Relaxed structures from a DFT study of interstitial H near the interface of pseudomorphic Si0.75Ge0.25 on Si(001)

They can include metastable forms and reference structures, such as a clean host or a free molecule. Learned potentials proposed many of the starting structures, and made any amorphous part.

A periodic cell (Ge60HSi420, charge +1), relaxed in HSE06:
481
Lattice="12.174 12.174 0 -12.174 12.174 0 0 0 32.9198" pbc="T T T"
Si -0.616 1.856 0.681
Ge -1.836 5.478 0.704
Si 1.829 6.685 0.702
Si -6.705 7.925 0.699
Si 5.467 7.928 0.699
Ge -3.054 9.135 0.708
Ge 9.118 9.135 0.707
Ge 0.63 10.307 0.685
Si -7.905 11.563 0.705
Si 4.269 11.565 0.71
Si -4.26 12.772 0.678
Si 7.912 12.773 0.68
Si -0.611 14.029 0.686
Si -9.139 15.206 0.701
Si 3.036 15.204 0.705
Si -5.497 16.463 0.68
Si 6.676 16.463 0.682
Ge -1.833 17.646 0.707
Si 1.826 18.848 0.694
Ge 0.627 22.478 0.678
Si -6.069 6.11 2.048
Si 6.106 6.111 2.045
Ge 0.002 0.023 2.071
Si -1.217 3.634 2.092
Si 2.404 4.849 2.052
Si -2.424 7.31 2.117
Si 1.231 8.478 2.104
Si -7.319 9.737 2.078
Si 4.855 9.739 2.082
Si -3.704 10.98 2.081
Si 8.466 10.979 2.08
Ge 0.013 12.2 2.082
Si -8.519 13.387 2.067
Si 3.658 13.389 2.075
Ge -4.861 14.62 2.071
Ge 7.305 14.618 2.075
Si -1.205 15.806 2.1
Si 2.404 17.022 2.055
Si -2.425 19.482 2.112
Si 1.22 20.639 2.087
Si 0.588 4.287 3.44
Ge 4.247 5.504 3.43
Si -4.265 6.711 3.432
Si -10.317 12.78 3.447
Si -6.706 13.969 3.443
Ge 4.249 17.667 3.434
Si -4.265 18.886 3.429
Si 3.031 21.284 3.437
Si -3.017 3.031 3.47
Si -0.592 7.894 3.473
Si 3.039 9.137 3.462
Si -5.505 10.351 3.454
Si 6.667 10.354 3.456
Ge -1.869 11.568 3.493
Ge 10.3 11.569 3.491
Si 1.865 12.784 3.463
Si 5.467 13.969 3.457
Si -3.011 15.203 3.472
Si 0.602 16.448 3.455
Si -0.596 20.063 3.469
Ge 1.174 2.432 4.838
Si 3.608 7.321 4.839
Si -4.879 8.518 4.785
Si 7.291 8.517 4.782
Si -1.198 9.709 4.825
Si -9.744 10.942 4.776
Si 2.467 10.976 4.821
Si -6.085 12.184 4.824
Si 6.084 12.177 4.835
Ge -3.637 17.056 4.847
Si 3.609 19.49 4.837
Si -1.212 21.877 4.818
Ge -3.644 4.88 4.851
Si 0.001 6.078 4.855
Si -2.454 13.419 4.891
Si 9.708 13.419 4.887
Ge 1.209 14.608 4.867
Ge -7.292 15.8 4.859
Ge 4.868 15.797 4.875
Si 0.005 18.25 4.851
Si -7.929 11.545 6.129
Si 2.997 3.107 6.23
Si 1.819 6.687 6.222
Ge -6.693 7.882 6.202
Ge 5.477 7.891 6.202
Ge -3.036 9.074 6.198
Ge 0.621 10.37 6.221
Si 4.259 11.619 6.199
Si -4.284 12.801 6.222
Si 7.879 12.817 6.222
Si 1.822 18.852 6.222
Ge -3.046 21.25 6.2
Ge 0.606 22.53 6.216
Si -0.658 1.829 6.269
Si -1.794 5.465 6.25
Si -0.64 13.999 6.273
Si 3.029 15.222 6.286
Si -5.468 16.445 6.261
Si 6.706 16.426 6.263
Si -1.788 17.641 6.252
Si -8.828 13.298 7.39
Si -1.224 3.653 7.64
Si 2.417 4.889 7.636
Si -2.452 7.245 7.621
Si 1.205 8.5 7.584
Ge -7.298 9.78 7.609
Ge 4.875 9.789 7.6
Ge -3.62 10.971 7.614
Ge 8.521 10.971 7.609
Si 0.003 12.204 7.645
Si 12.121 12.186 7.629
Si 3.657 13.4 7.622
Si -4.79 14.643 7.593
Si 7.301 14.615 7.622
Si -1.189 15.834 7.638
Si 2.437 17.053 7.624
Si -6.089 18.239 7.627
Si 6.082 18.225 7.627
Si -2.451 19.422 7.619
Si 1.203 20.665 7.579
H -7.568 13.556 8.329
Si 0.601 4.272 9.004
Si 4.264 5.46 8.983
Si -4.269 6.647 8.976
Ge -0.621 7.917 9.005
Ge 3.001 9.147 9.003
Si -5.452 10.355 8.995
Si 6.701 10.355 9.006
Si -1.789 11.576 9.031
Si 10.346 11.566 9.032
Si -10.425 12.78 9.017
Si 1.836 12.806 8.993
Si 5.476 14.029 8.983
Si -3.002 15.22 9.016
Si 9.121 15.205 9
Si 0.63 16.445 9.009
Si 4.266 17.616 8.991
Si -4.266 18.827 8.98
Ge -0.621 20.089 9.008
Ge 2.999 21.304 9.002
Si -6.383 14.134 9.218
Si 1.246 2.467 10.364
Si -3.69 4.843 10.359
Si 0.023 6.08 10.392
Ge 3.657 7.275 10.417
Ge -4.858 8.502 10.381
Ge 7.317 8.507 10.383
Si -1.218 9.762 10.419
Si -9.794 10.972 10.377
Si 2.375 10.989 10.379
Ge 6.117 12.204 10.383
Si -2.424 13.385 10.379
Si 9.728 13.388 10.372
Si 1.263 14.629 10.364
Si 4.869 15.818 10.386
Si -7.311 15.888 10.444
Si -3.678 17.029 10.363
Si 0.032 18.251 10.39
Ge 3.661 19.435 10.416
Si -1.222 21.936 10.417
Ge -6.001 12.151 10.457
Ge -1.857 5.509 11.741
Ge -1.846 17.689 11.748
Ge -0.587 1.795 11.754
Si 3.037 3.048 11.778
Si 1.807 6.673 11.8
Si -6.674 7.872 11.801
Si 5.502 7.876 11.803
Si -3.034 9.162 11.785
Si 9.138 9.164 11.789
Si 0.61 10.342 11.776
Ge -7.962 11.583 11.78
Ge 4.22 11.581 11.768
Si -4.171 12.8 11.839
Si 7.952 12.805 11.796
Ge -0.568 13.972 11.758
Si 3.05 15.23 11.766
Si 6.687 16.431 11.758
Si -5.458 16.454 11.79
Si 1.81 18.846 11.803
Si 0.607 22.516 11.778
Si -2.479 7.338 13.148
Si 1.24 8.525 13.131
Si -4.844 14.632 13.148
Si 7.322 14.63 13.133
Si 1.242 20.698 13.132
Ge -1.219 3.662 13.185
Si 2.446 4.869 13.159
Ge -7.292 9.708 13.194
Ge 4.88 9.715 13.191
Si -3.622 10.957 13.186
Si 8.53 10.975 13.161
Si 0.018 12.131 13.174
Si -8.563 13.418 13.169
Si 3.612 13.417 13.155
Ge -1.214 15.834 13.187
Si 2.45 17.038 13.157
Si 6.096 18.235 13.165
Si -6.073 18.254 13.184
Si -2.475 19.518 13.152
Si 0.012 24.307 13.171
Si 0.648 4.257 14.533
Si 4.264 5.478 14.537
Si -4.269 6.703 14.534
Ge -0.62 7.946 14.517
Si -1.803 11.553 14.541
Si 10.353 11.557 14.526
Si -10.349 12.745 14.531
Si 1.833 12.746 14.528
Ge -6.693 14.006 14.542
Ge 5.478 14.006 14.534
Si 9.09 15.248 14.546
Si 0.653 16.432 14.533
Si 4.264 17.652 14.534
Si -4.26 18.885 14.546
Ge -0.617 20.123 14.521
Si 3.019 9.105 14.56
Si -5.439 10.359 14.563
Si 6.734 10.361 14.559
Si -3.074 15.252 14.556
Si 3.018 21.279 14.563
Ge 1.231 2.417 15.929
Si -3.663 4.89 15.915
Ge 0.019 6.073 15.937
Si 3.658 7.295 15.915
Si -4.86 8.522 15.912
Si 7.316 8.531 15.916
Si -1.221 9.767 15.941
Si -9.742 10.94 15.912
Si 2.434 10.941 15.909
Si -6.088 12.15 15.935
Si 6.085 12.153 15.931
Ge -2.453 13.395 15.924
Ge 9.717 13.396 15.918
Ge 1.233 14.59 15.928
Si -7.301 15.859 15.933
Si 4.873 15.857 15.929
Si -3.659 17.068 15.921
Ge 0.022 18.247 15.938
Si 3.66 19.467 15.914
Si -1.228 21.949 15.933
Si -0.618 1.829 17.323
Si -1.85 5.466 17.301
Si 1.865 6.702 17.315
Si -6.69 7.918 17.272
Si 5.484 7.919 17.272
Si -3.044 9.13 17.286
Si 9.132 9.134 17.289
Si 0.613 10.357 17.288
Si -7.922 11.555 17.28
Si 4.253 11.554 17.278
Si -4.294 12.769 17.315
Si 7.879 12.769 17.312
Si -0.614 14.004 17.326
Si -9.096 15.227 17.31
Si 3.079 15.228 17.308
Si 6.697 16.45 17.285
Si -5.475 16.451 17.288
Si -1.846 17.642 17.305
Si 1.867 18.877 17.316
Si 0.607 22.533 17.285
Si -6.086 6.097 18.647
Si 6.088 6.099 18.648
Si -2.435 7.305 18.649
Si -7.306 9.735 18.644
Si 4.868 9.736 18.644
Si 3.663 13.386 18.648
Si 7.297 14.616 18.649
Si 1.223 20.706 18.649
Si 0 -0.001 18.661
Si -1.227 3.655 18.667
Si 2.445 4.87 18.668
Si 1.226 8.531 18.652
Si -3.659 10.947 18.659
Si 8.515 10.95 18.66
Si 0.001 12.171 18.662
Si -8.511 13.386 18.65
Si -4.877 14.617 18.651
Si -1.225 15.829 18.67
Si 2.447 17.043 18.667
Si -2.433 19.482 18.651
Si 0.608 4.265 20.015
Si 4.27 5.484 20.019
Si -4.262 6.701 20.011
Si -0.605 7.913 20.005
Si -9.129 9.136 20.013
Si 3.047 9.135 20.014
Si -5.485 10.342 20.014
Si 6.69 10.342 20.014
Si -1.829 11.56 20.013
Si 10.345 11.562 20.015
Si -10.344 12.787 20.011
Si 1.832 12.787 20.01
Si -6.694 14 20.016
Si 5.48 14 20.015
Si -3.051 15.215 20.019
Si 9.121 15.214 20.018
Si 0.61 16.44 20.016
Si 4.27 17.657 20.019
Si -4.261 18.876 20.011
Si -0.604 20.088 20.007
Si 1.217 2.437 21.371
Si -3.656 4.872 21.371
Si 0.001 6.091 21.372
Si 3.653 7.309 21.374
Si -4.873 8.521 21.375
Si 7.301 8.521 21.376
Si -1.218 9.736 21.37
Si -9.736 10.961 21.372
Si 2.438 10.961 21.372
Si -6.085 12.173 21.372
Si 6.089 12.173 21.372
Si -2.438 13.387 21.373
Si 9.736 13.388 21.373
Si 1.218 14.61 21.37
Si -7.303 15.827 21.375
Si 4.872 15.826 21.374
Si -3.656 17.046 21.371
Si 0.002 18.265 21.372
Si 3.652 19.482 21.373
Si -1.218 21.911 21.371
Si -0.61 1.827 22.729
Si 3.042 3.047 22.73
Si -1.827 5.479 22.728
Si 1.826 6.699 22.732
Si -6.697 7.914 22.734
Si 5.477 7.914 22.735
Si -3.044 9.129 22.731
Si 9.13 9.13 22.732
Si 0.609 10.35 22.728
Si -7.912 11.569 22.732
Si 4.262 11.569 22.732
Si -4.261 12.778 22.733
Si 7.913 12.778 22.733
Si -0.609 14 22.728
Si 3.043 15.221 22.731
Si -5.477 16.435 22.734
Si 6.696 16.434 22.734
Si -1.827 17.653 22.728
Si 1.826 18.873 22.732
Si 0.609 22.524 22.729
Si -0.002 0.002 24.089
Si -1.218 3.653 24.088
Si 2.433 4.872 24.09
Si -6.089 6.086 24.091
Si 6.086 6.087 24.092
Si -2.436 7.303 24.09
Si 1.216 8.525 24.09
Si -7.305 9.741 24.09
Si 4.869 9.742 24.09
Si -3.652 10.954 24.093
Si 8.522 10.955 24.093
Si -0.001 12.175 24.088
Si -8.523 13.395 24.089
Si 3.651 13.394 24.089
Si -4.869 14.606 24.09
Si 7.305 14.606 24.09
Si -1.218 15.827 24.088
Si 2.433 17.046 24.09
Si -2.436 19.477 24.09
Si 1.216 20.699 24.09
Si -3.044 3.042 25.449
Si 0.607 4.264 25.448
Si 4.259 5.479 25.448
Si -4.261 6.693 25.449
Si -0.61 7.914 25.449
Si -9.132 9.134 25.448
Si 3.042 9.134 25.447
Si -10.35 12.786 25.448
Si 1.824 12.786 25.447
Si -6.697 14 25.448
Si 5.477 14 25.448
Si -3.043 15.215 25.448
Si 0.607 16.437 25.448
Si 4.259 17.652 25.448
Si -4.261 18.867 25.45
Si -0.61 20.088 25.449
Si -5.479 10.347 25.45
Si 6.694 10.347 25.45
Si -1.826 11.566 25.45
Si 10.348 11.567 25.451
Si 1.216 2.438 26.808
Si -3.655 4.865 26.808
Si -0.003 6.088 26.809
Si 3.65 7.306 26.803
Si -4.868 8.52 26.807
Si 7.305 8.52 26.807
Si -1.217 9.74 26.809
Si -9.74 10.96 26.806
Si 2.434 10.961 26.806
Si -6.09 12.173 26.807
Si 6.083 12.174 26.807
Si -2.435 13.391 26.811
Si 9.739 13.393 26.812
Si 1.216 14.612 26.808
Si -7.306 15.825 26.806
Si 4.868 15.825 26.806
Si -3.655 17.039 26.808
Si -0.003 18.262 26.809
Si 3.65 19.48 26.803
Si -1.218 21.914 26.809
Si -0.608 1.83 28.17
Si 3.044 3.046 28.166
Si -1.83 5.474 28.166
Si 1.826 6.699 28.165
Si -6.697 7.91 28.16
Si 5.477 7.91 28.161
Si -3.044 9.132 28.168
Si 9.129 9.132 28.167
Si 0.61 10.35 28.165
Si -7.916 11.567 28.168
Si 4.258 11.568 28.169
Si -4.265 12.782 28.166
Si 7.908 12.783 28.167
Si -0.608 14.003 28.169
Si 3.044 15.219 28.166
Si -5.483 16.431 28.167
Si 6.691 16.431 28.167
Si -1.83 17.647 28.166
Si 1.826 18.872 28.164
Si 0.61 22.523 28.165
Si 0.003 0.002 29.523
Si -1.219 3.654 29.534
Si 2.436 4.874 29.523
Si 6.077 6.083 29.523
Si -2.441 7.301 29.521
Si 1.221 8.526 29.525
Si -7.302 9.735 29.517
Si 4.871 9.735 29.518
Si -3.654 10.96 29.528
Si 8.518 10.959 29.527
Si 0.005 12.176 29.524
Si -8.523 13.395 29.528
Si 3.651 13.396 29.53
Si -4.877 14.605 29.528
Si 7.296 14.605 29.529
Si -1.22 15.825 29.532
Si 2.435 17.047 29.523
Si 6.077 18.257 29.522
Si -2.443 19.474 29.52
Si 1.22 20.698 29.524
Si 0.615 4.266 30.886
Si 4.255 5.481 30.893
Si -4.274 6.697 30.876
Si -0.611 7.908 30.872
Si -9.121 9.124 30.882
Si 3.053 9.126 30.884
Si -5.484 10.349 30.882
Si 6.689 10.35 30.883
Si -1.823 11.573 30.88
Si 10.349 11.573 30.878
Si -10.347 12.783 30.888
Si 1.827 12.783 30.89
Si -6.701 14.001 30.895
Si 5.472 14.001 30.898
Si -3.051 15.212 30.886
Si 9.121 15.214 30.886
Si 0.614 16.435 30.883
Si 4.255 17.653 30.892
Si -4.274 18.87 30.877
Si -0.612 20.08 30.87
Si 1.217 2.438 32.246
Si -3.685 4.867 32.229
Si 0.019 6.098 32.239
Si -4.901 8.514 32.235
Si 7.272 8.515 32.234
Si -1.221 9.735 32.214
Si -9.701 10.959 32.231
Si 2.475 10.961 32.234
Si 9.738 13.392 32.25
Si 1.219 14.612 32.249
Si -3.681 17.04 32.229
Si 0.016 18.267 32.233
Si -1.225 21.908 32.209
Si 3.649 7.304 32.26
Si -6.089 12.171 32.251
Si 6.084 12.171 32.252
Si -2.431 13.392 32.252
Si -7.32 15.827 32.256
Si 4.854 15.828 32.258
Si 3.648 19.477 32.26

A periodic cell (Ge60HSi420, net moment 1 μB), relaxed in HSE06:
481
Lattice="12.174 12.174 0 -12.174 12.174 0 0 0 32.9198" pbc="T T T"
Si -0.62 1.854 0.681
Si 3.031 3.03 0.704
Ge -1.846 5.481 0.698
Si 1.826 6.684 0.703
Si -6.709 7.925 0.699
Si 5.465 7.925 0.702
Ge -3.058 9.136 0.71
Ge 9.115 9.133 0.709
Ge 0.626 10.307 0.688
Si -7.909 11.563 0.708
Si 4.266 11.563 0.712
Si -4.264 12.772 0.682
Si 7.909 12.772 0.681
Si -0.615 14.027 0.689
Si 3.033 15.202 0.706
Si -5.5 16.46 0.683
Si 6.673 16.462 0.683
Ge -1.837 17.644 0.708
Si 1.82 18.842 0.689
Ge 0.622 22.476 0.678
Si -6.072 6.11 2.049
Si 6.1 6.106 2.049
Ge 0.002 0.022 2.073
Si -1.229 3.638 2.081
Si 2.398 4.849 2.051
Si -2.427 7.31 2.117
Si 1.228 8.476 2.106
Si -7.325 9.735 2.079
Si 4.852 9.736 2.084
Si -3.71 10.98 2.085
Si 8.464 10.978 2.082
Ge 0.008 12.199 2.086
Si -8.523 13.386 2.071
Si 3.654 13.387 2.075
Ge -4.867 14.617 2.078
Ge 7.302 14.617 2.075
Si -1.209 15.804 2.104
Si 2.401 17.02 2.055
Si -2.43 19.478 2.114
Si 1.213 20.631 2.081
Si 0.572 4.29 3.425
Ge 4.243 5.493 3.435
Si -4.268 6.712 3.433
Ge 4.245 17.668 3.434
Si -4.269 18.881 3.433
Si 3.019 21.28 3.429
Si -3.02 3.03 3.47
Si -0.596 7.894 3.475
Si 3.036 9.133 3.465
Si -5.512 10.353 3.457
Si 6.665 10.351 3.458
Ge -1.874 11.57 3.498
Ge 10.299 11.567 3.493
Si -10.321 12.78 3.453
Si 1.862 12.783 3.465
Si -6.712 13.968 3.453
Si 5.463 13.968 3.457
Si -3.015 15.202 3.478
Si 0.599 16.447 3.457
Si -0.6 20.061 3.469
Ge 1.163 2.444 4.823
Si 3.606 7.315 4.84
Si -4.883 8.519 4.787
Si 7.288 8.513 4.785
Si -1.202 9.71 4.827
Si -9.741 10.936 4.774
Si 2.465 10.973 4.822
Si -6.091 12.181 4.834
Si 6.081 12.175 4.835
Si 3.605 19.492 4.834
Si -1.211 21.875 4.82
Ge -3.645 4.88 4.85
Si -0.001 6.076 4.853
Si -2.459 13.42 4.899
Si 9.707 13.419 4.889
Ge 1.208 14.607 4.869
Ge -7.305 15.793 4.875
Ge 4.867 15.797 4.875
Ge -3.643 17.052 4.855
Si 0.003 18.25 4.853
Si -7.945 11.547 6.124
Si 2.971 3.081 6.22
Si 1.819 6.677 6.225
Ge -6.698 7.885 6.203
Ge 5.475 7.882 6.205
Ge -3.041 9.078 6.202
Ge 0.619 10.367 6.224
Si 4.257 11.616 6.201
Si -4.293 12.812 6.229
Si 7.876 12.815 6.221
Si 1.821 18.854 6.222
Ge -3.047 21.247 6.2
Ge 0.607 22.534 6.215
Si -0.655 1.826 6.266
Si -1.794 5.464 6.251
Si -0.64 14.001 6.276
Si 3.029 15.222 6.287
Si -5.471 16.431 6.269
Si 6.706 16.427 6.263
Si -1.787 17.638 6.255
Si -8.858 13.278 7.361
Si -1.222 3.65 7.638
Si 2.425 4.873 7.63
Si -2.452 7.247 7.62
Si 1.205 8.494 7.583
Ge -7.297 9.789 7.603
Ge 4.87 9.783 7.6
Ge -3.626 10.977 7.616
Ge 8.511 10.967 7.609
Si 0.002 12.204 7.647
Si 12.119 12.185 7.634
Si 3.657 13.399 7.622
Si -4.782 14.645 7.617
Si 7.301 14.614 7.621
Si -1.176 15.838 7.645
Si 2.445 17.057 7.624
Si -6.09 18.23 7.631
Si 6.085 18.229 7.625
Si -2.452 19.42 7.62
Si 1.203 20.668 7.578
H -7.592 13.684 8.311
Si 0.608 4.266 9.001
Si 4.266 5.444 8.989
Si -4.267 6.65 8.976
Ge -0.62 7.915 9.006
Ge 2.999 9.14 9.005
Si -5.458 10.362 8.998
Si 6.695 10.351 9.006
Si -1.79 11.578 9.032
Si 10.338 11.562 9.024
Si -10.425 12.777 8.997
Si 1.836 12.805 8.994
Si 5.476 14.03 8.982
Si -2.993 15.223 9.012
Si 9.123 15.204 8.998
Si 0.642 16.45 9.009
Si 4.272 17.621 8.991
Si -4.265 18.823 8.982
Ge -0.619 20.089 9.006
Ge 3.001 21.313 8.999
Si -6.351 14.152 9.249
Si 1.259 2.458 10.356
Si -3.688 4.844 10.356
Si 0.028 6.076 10.388
Ge 3.662 7.266 10.415
Ge -4.856 8.508 10.379
Ge 7.317 8.504 10.383
Si -1.217 9.763 10.418
Si -9.795 10.983 10.372
Si 2.377 10.987 10.378
Ge 6.118 12.203 10.381
Si -2.428 13.388 10.379
Si 9.73 13.386 10.368
Si 1.265 14.63 10.364
Si 4.871 15.821 10.385
Si -3.676 17.024 10.365
Si 0.036 18.254 10.39
Ge 3.664 19.443 10.412
Si -1.223 21.937 10.414
Ge -5.994 12.163 10.455
Si -7.28 15.891 10.46
Ge -0.579 1.795 11.745
Ge -1.853 5.509 11.738
Ge -1.844 17.692 11.745
Si 3.048 3.052 11.767
Si 1.811 6.67 11.798
Si -6.671 7.877 11.799
Si 5.504 7.873 11.806
Si -3.032 9.164 11.787
Si 9.14 9.164 11.787
Si 0.611 10.342 11.776
Ge -7.955 11.586 11.769
Ge 4.222 11.581 11.768
Si -4.173 12.795 11.839
Si 7.954 12.805 11.793
Ge -0.569 13.971 11.755
Si 3.052 15.232 11.766
Si 6.69 16.432 11.757
Si -5.454 16.468 11.803
Si 1.815 18.85 11.8
Si 0.61 22.518 11.772
Si -2.475 7.339 13.145
Si 1.244 8.523 13.129
Si -4.84 14.634 13.144
Si 7.326 14.631 13.131
Si 1.245 20.702 13.129
Ge -1.213 3.659 13.179
Si 2.454 4.865 13.156
Ge -7.288 9.716 13.19
Ge 4.883 9.714 13.19
Si -3.613 10.961 13.191
Si 8.533 10.975 13.159
Si 0.021 12.132 13.174
Si -8.558 13.419 13.159
Si 3.616 13.418 13.155
Ge -1.212 15.836 13.184
Si 2.453 17.041 13.155
Si 6.099 18.238 13.162
Si -6.059 18.263 13.199
Si -2.471 19.52 13.152
Si 0.015 24.308 13.166
Si 0.654 4.257 14.528
Si 4.27 5.481 14.537
Si -4.266 6.704 14.532
Ge -0.616 7.946 14.516
Si -1.796 11.551 14.546
Si 10.358 11.558 14.523
Si -10.343 12.747 14.524
Si 1.836 12.747 14.527
Ge -6.69 14.008 14.537
Ge 5.481 14.007 14.533
Si 9.096 15.249 14.543
Si 0.654 16.434 14.531
Si 4.268 17.655 14.532
Ge -0.612 20.126 14.519
Si 3.022 9.104 14.559
Si -5.434 10.36 14.561
Si 6.737 10.362 14.559
Si -3.073 15.253 14.555
Si -4.252 18.896 14.557
Si 3.024 21.282 14.559
Ge 1.235 2.417 15.925
Si -3.659 4.891 15.912
Ge 0.023 6.072 15.934
Si 3.662 7.295 15.914
Si -4.857 8.524 15.91
Si 7.323 8.539 15.923
Si -1.214 9.767 15.943
Si -9.738 10.943 15.908
Si 2.437 10.941 15.909
Si -6.084 12.153 15.932
Si 6.089 12.155 15.93
Ge -2.448 13.397 15.923
Ge 9.721 13.397 15.915
Ge 1.236 14.592 15.926
Si -7.297 15.859 15.93
Si 4.876 15.859 15.927
Si -3.655 17.069 15.921
Ge 0.025 18.249 15.936
Si 3.662 19.47 15.912
Si -1.224 21.952 15.932
Si -0.614 1.83 17.321
Si -1.847 5.467 17.299
Si 1.868 6.702 17.315
Si -6.687 7.919 17.27
Si 5.488 7.921 17.272
Si -3.041 9.13 17.285
Si 9.138 9.14 17.293
Si 0.618 10.356 17.29
Si -7.918 11.556 17.277
Si 4.257 11.555 17.277
Si -4.29 12.771 17.313
Si 7.882 12.771 17.311
Si -0.61 14.005 17.326
Si -9.093 15.228 17.307
Si 3.082 15.229 17.306
Si -5.472 16.452 17.286
Si 6.701 16.451 17.283
Si -1.842 17.643 17.305
Si 1.87 18.878 17.314
Si 0.611 22.536 17.283
Si -6.084 6.098 18.645
Si 6.091 6.1 18.647
Si -2.432 7.306 18.648
Si -7.304 9.737 18.642
Si 4.871 9.737 18.644
Si -8.509 13.387 18.648
Si 3.665 13.387 18.647
Si -4.874 14.618 18.649
Si 7.299 14.618 18.648
Si 1.226 20.708 18.648
Si 0.003 0.001 18.66
Si -1.224 3.655 18.665
Si 2.448 4.869 18.666
Si 1.229 8.53 18.653
Si -3.657 10.948 18.657
Si 8.519 10.955 18.662
Si 0.004 12.172 18.661
Si -1.222 15.83 18.669
Si 2.449 17.044 18.666
Si -2.431 19.484 18.651
Si 0.61 4.266 20.014
Si 4.272 5.484 20.018
Si -4.26 6.702 20.009
Si -0.603 7.913 20.005
Si -9.126 9.137 20.011
Si 3.05 9.135 20.015
Si -5.483 10.343 20.012
Si 6.692 10.344 20.014
Si -1.827 11.561 20.013
Si 10.349 11.565 20.016
Si -10.341 12.788 20.009
Si 1.834 12.787 20.01
Si -6.692 14.001 20.015
Si 5.482 14.001 20.014
Si -3.049 15.216 20.018
Si 9.124 15.215 20.017
Si 0.613 16.441 20.016
Si 4.273 17.658 20.018
Si -4.259 18.877 20.011
Si -0.601 20.09 20.007
Si 1.219 2.438 21.37
Si -3.655 4.872 21.37
Si 0.002 6.091 21.371
Si 3.655 7.308 21.374
Si -4.872 8.521 21.374
Si 7.303 8.522 21.375
Si -1.217 9.736 21.37
Si -9.735 10.962 21.371
Si 2.44 10.961 21.372
Si -6.084 12.173 21.371
Si 6.09 12.174 21.372
Si -2.436 13.388 21.372
Si 9.738 13.391 21.374
Si 1.22 14.611 21.37
Si -7.301 15.828 21.374
Si 4.873 15.827 21.374
Si -3.654 17.047 21.37
Si 0.003 18.266 21.372
Si 3.654 19.483 21.372
Si -1.216 21.912 21.371
Si -0.608 1.828 22.73
Si 3.043 3.048 22.73
Si -1.826 5.48 22.728
Si 1.827 6.699 22.732
Si -6.696 7.914 22.733
Si 5.479 7.914 22.735
Si -3.043 9.129 22.731
Si 9.131 9.13 22.732
Si 0.61 10.35 22.728
Si -7.911 11.569 22.731
Si 4.263 11.569 22.732
Si -4.26 12.779 22.733
Si 7.914 12.78 22.733
Si -0.608 14 22.728
Si 3.044 15.221 22.73
Si -5.476 16.435 22.733
Si 6.697 16.435 22.733
Si -1.826 17.654 22.728
Si 1.828 18.874 22.732
Si 0.61 22.525 22.728
Si -0.001 0.002 24.089
Si -1.218 3.654 24.089
Si 2.433 4.872 24.09
Si -6.089 6.087 24.091
Si 6.086 6.086 24.092
Si -2.436 7.303 24.089
Si 1.216 8.525 24.09
Si -7.305 9.742 24.09
Si 4.87 9.742 24.09
Si -3.652 10.954 24.092
Si 8.522 10.955 24.093
Si -0.001 12.175 24.088
Si -8.523 13.395 24.089
Si 3.651 13.395 24.089
Si -4.869 14.606 24.089
Si 7.305 14.607 24.09
Si -1.218 15.827 24.087
Si 2.433 17.046 24.089
Si -2.436 19.477 24.09
Si 1.216 20.7 24.089
Si -3.044 3.042 25.449
Si 0.607 4.264 25.449
Si 4.259 5.478 25.449
Si -4.261 6.694 25.449
Si -0.611 7.914 25.449
Si -9.132 9.134 25.447
Si 3.042 9.134 25.448
Si -5.48 10.347 25.45
Si -1.827 11.565 25.45
Si -10.35 12.786 25.448
Si 1.824 12.786 25.447
Si -6.697 14 25.448
Si 5.477 14 25.447
Si -3.044 15.215 25.448
Si 0.607 16.437 25.448
Si 4.259 17.652 25.448
Si -4.261 18.867 25.45
Si -0.611 20.088 25.449
Si 6.694 10.347 25.45
Si 10.348 11.567 25.452
Si 1.215 2.438 26.809
Si -3.656 4.865 26.808
Si -0.003 6.088 26.81
Si 3.649 7.306 26.804
Si -4.87 8.52 26.807
Si 7.304 8.519 26.807
Si -1.219 9.74 26.809
Si -9.741 10.96 26.806
Si 2.433 10.96 26.806
Si -6.091 12.173 26.808
Si 6.082 12.174 26.807
Si -2.437 13.39 26.81
Si 9.737 13.392 26.812
Si 1.215 14.611 26.808
Si -7.307 15.825 26.806
Si 4.867 15.825 26.805
Si -3.657 17.038 26.808
Si -0.004 18.261 26.809
Si 3.648 19.48 26.802
Si -1.219 21.913 26.809
Si -0.61 1.83 28.171
Si 3.043 3.045 28.167
Si -1.831 5.474 28.167
Si 1.825 6.699 28.166
Si -6.699 7.91 28.159
Si 5.476 7.909 28.162
Si -3.046 9.133 28.168
Si 9.127 9.131 28.168
Si 0.609 10.349 28.166
Si -7.918 11.567 28.169
Si 4.256 11.567 28.169
Si -4.267 12.781 28.167
Si 7.906 12.782 28.167
Si -0.61 14.001 28.169
Si 3.043 15.219 28.166
Si -5.484 16.43 28.168
Si 6.689 16.431 28.167
Si -1.832 17.646 28.166
Si 1.824 18.872 28.165
Si 0.609 22.523 28.165
Si 0.001 0.001 29.524
Si -1.222 3.653 29.535
Si 2.433 4.873 29.524
Si 6.075 6.082 29.524
Si -2.444 7.301 29.522
Si 1.218 8.525 29.526
Si -7.305 9.734 29.518
Si 4.869 9.735 29.518
Si -3.656 10.959 29.529
Si 8.515 10.958 29.527
Si 0.002 12.175 29.525
Si -8.526 13.394 29.53
Si 3.649 13.395 29.53
Si -4.879 14.603 29.529
Si 7.293 14.605 29.529
Si -1.223 15.823 29.531
Si 2.432 17.046 29.523
Si 6.072 18.258 29.52
Si -2.445 19.472 29.52
Si 1.218 20.697 29.525
Si 0.612 4.265 30.887
Si 4.252 5.479 30.895
Si -4.28 6.699 30.873
Si -0.614 7.908 30.873
Si -9.123 9.123 30.883
Si 3.051 9.125 30.884
Si -5.487 10.349 30.884
Si 6.686 10.348 30.884
Si -1.826 11.573 30.882
Si 10.346 11.572 30.878
Si -10.35 12.782 30.889
Si 1.825 12.782 30.891
Si -6.704 14 30.898
Si 5.47 14 30.899
Si -3.054 15.21 30.888
Si 9.118 15.213 30.886
Si 0.61 16.432 30.881
Si 4.252 17.652 30.892
Si -4.276 18.868 30.879
Si -0.615 20.078 30.87
Si 1.214 2.437 32.248
Si -3.692 4.869 32.224
Si 0.015 6.098 32.24
Si -4.904 8.514 32.236
Si 7.269 8.513 32.236
Si -1.225 9.735 32.216
Si -9.704 10.958 32.233
Si 2.471 10.959 32.236
Si 9.735 13.39 32.25
Si 1.215 14.61 32.25
Si -3.685 17.037 32.231
Si 0.01 18.262 32.231
Si -1.229 21.906 32.21
Si 3.646 7.304 32.261
Si -6.093 12.17 32.254
Si 6.081 12.169 32.254
Si -2.435 13.391 32.255
Si -7.323 15.826 32.259
Si 4.85 15.827 32.258
Si 3.645 19.475 32.26
